Relaxed crystal structures

BaZnI4 (I41/a), relaxed in HSEsol:
{"group": "I4_1/a", "origin": 2, "cell": {"a": 7.484, "c": 16.904}, "sites": [["Ba", "4a", 0, 0.25, 0.125], ["Zn", "4b", 0, 0.25, 0.625], ["I", "16f", 0.1542, -0.0017, 0.7075]]}

CsInI4 (I41/a), relaxed in HSEsol:
{"group": "I4_1/a", "origin": 2, "cell": {"a": 8.034, "c": 18.491}, "sites": [["Cs", "4a", 0, 0.25, 0.125], ["In", "4b", 0, 0.25, 0.625], ["I", "16f", 0.1477, 0.0137, 0.708]]}

CsLuI4 (I41/a), relaxed in HSEsol:
{"group": "I4_1/a", "origin": 2, "cell": {"a": 8.227, "c": 17.973}, "sites": [["Cs", "4a", 0, 0.25, 0.125], ["Lu", "4b", 0, 0.25, 0.625], ["I", "16f", 0.1585, 0.013, 0.7116]]}

RaMgI4 (I41/a), relaxed in HSEsol:
{"group": "I4_1/a", "origin": 2, "cell": {"a": 7.741, "c": 17.157}, "sites": [["Ra", "4a", 0, 0.25, 0.125], ["Mg", "4b", 0, 0.25, 0.625], ["I", "16f", 0.1582, -0.0047, 0.7092]]}

RaCaI4 (P2/c), relaxed in HSEsol:
{"group": "P2/c", "cell": {"a": 7.955, "b": 8.273, "c": 8.247, "beta": 101.29}, "sites": [["Ra", "2e", 0, 0.7682, 0.25], ["Ca", "2f", 0.5, 0.3369, 0.25], ["I", "4g", 0.2549, 0.4376, 0.4909], ["I", "4g", 0.2534, 0.069, 0.1057]]}

CsLuI4 (P2/c), relaxed in HSEsol:
{"group": "P2/c", "cell": {"a": 7.933, "b": 10.3, "c": 7.364, "beta": 82.97}, "sites": [["Cs", "2e", 0, 0.8612, 0.25], ["Lu", "2f", 0.5, 0.3699, 0.25], ["I", "4g", 0.2896, 0.416, 0.6054], ["I", "4g", 0.2657, 0.1762, 0.1507]]}

KLuI4 (P2/c), relaxed in HSEsol:
{"group": "P2/c", "cell": {"a": 7.71, "b": 9.093, "c": 7.678, "beta": 92.02}, "sites": [["K", "2e", 0, 0.8494, 0.25], ["Lu", "2f", 0.5, 0.361, 0.25], ["I", "4g", 0.2868, 0.4021, 0.5633], ["I", "4g", 0.2643, 0.1406, 0.1154]]}

RbLuI4 (P2/c), relaxed in HSEsol:
{"group": "P2/c", "cell": {"a": 7.882, "b": 9.5, "c": 7.624, "beta": 89.78}, "sites": [["Rb", "2e", 0, 0.8521, 0.25], ["Lu", "2f", 0.5, 0.3647, 0.25], ["I", "4g", 0.292, 0.4072, 0.573], ["I", "4g", 0.2665, 0.1543, 0.1276]]}

RaSrI4 (P21), relaxed in HSEsol:
{"group": "P2_1", "cell": {"a": 7.881, "b": 8.489, "c": 8.142, "beta": 97.26}, "sites": [["Ra", "2a", 0.2816, 0.04, 0.9497], ["Sr", "2a", 0.7151, 0.9439, 0.5521], ["I", "2a", 0.1336, 0.4118, 0.0465], ["I", "2a", 0.9146, 0.6174, 0.4678], ["I", "2a", 0.4352, 0.7625, 0.2607], ["I", "2a", 0.5711, 0.2199, 0.2688]]}

RaSrI4 (P21), relaxed in HSEsol:
{"group": "P2_1", "cell": {"a": 8.436, "b": 8.026, "c": 7.958, "beta": 89.13}, "sites": [["Ra", "2a", 0.049, 0.25, 0.2706], ["Sr", "2a", 0.5466, 0.2544, 0.7179], ["I", "2a", 0.3995, 0.1149, 0.0709], ["I", "2a", 0.8947, 0.1702, 0.8745], ["I", "2a", 0.2655, -0.0044, 0.5582], ["I", "2a", 0.7368, -0.0056, 0.4361]]}

RaSrI4 (P21/m), relaxed in HSEsol:
{"group": "P2_1/m", "cell": {"a": 8.828, "b": 5.329, "c": 10.476, "beta": 94.68}, "sites": [["Ra", "2e", 0.2493, 0.25, 0.1168], ["Sr", "2e", 0.7371, 0.25, 0.4048], ["I", "2e", 0.1342, 0.25, 0.4373], ["I", "2e", 0.6511, 0.25, 0.0942], ["I", "2e", 0.0034, 0.25, 0.8336], ["I", "2e", 0.5289, 0.25, 0.6606]]}

RaSrI4 (I41/amd), relaxed in HSEsol:
{"group": "I4_1/amd", "origin": 2, "cell": {"a": 8.147, "c": 16.257}, "sites": [["Ra", "4a", 0, 0.75, 0.125], ["Sr", "4b", 0, 0.25, 0.375], ["I", "16f", 0.2627, 0, 0]]}

RaSrI4 (Pmn21), relaxed in HSEsol:
{"group": "Pmn2_1", "cell": {"a": 5.315, "b": 8.825, "c": 10.56}, "sites": [["Ra", "2a", 0, 1.0238, 0.1215], ["Sr", "2a", 0, 0.4668, 0.4146], ["I", "2a", 0, 0.8449, 0.425], ["I", "2a", 0, 0.433, 0.0958], ["I", "2a", 0, 0.779, 0.8345], ["I", "2a", 0, 0.2358, 0.6509]]}
